Relaxed structures: AuSb2 with Sn on 3 of 16 Sb sites

The cell and atoms relaxed within their starting symmetry. The learned potential PET-MAD chose the sites of any additives.

The crystal (Au8Sb13Sn3), relaxed in r2SCAN:
24
Lattice="9.4869 0.0061 0.0036 4.7488 8.2292 -0.0018 4.7481 2.7417 7.7598" pbc="T T T"
Au 2.372 4.097 0.012
Au 7.116 4.143 0.003
Au 14.213 8.229 0.01
Sb 9.483 2.737 0.519
Sn 3.597 2.075 1.469
Sb 8.301 6.207 1.455
Sn 11.839 8.193 1.463
Sb 5.954 3.449 2.424
Sb 11.882 5.461 2.427
Sb 5.935 7.529 2.4
Sb 9.493 2.743 3.37
Au 7.127 1.384 3.865
Au 9.496 5.482 3.879
Au 14.244 5.491 3.908
Au 7.114 9.588 3.858
Sb 9.502 8.238 4.334
Sb 13.066 7.577 5.345
Sb 13.023 3.42 5.352
Sb 7.135 5.469 5.366
Sb 7.104 2.77 6.304
Sb 10.694 4.806 6.32
Sb 15.414 8.906 6.307
Sn 9.471 8.229 7.238
Au 9.483 2.761 7.75
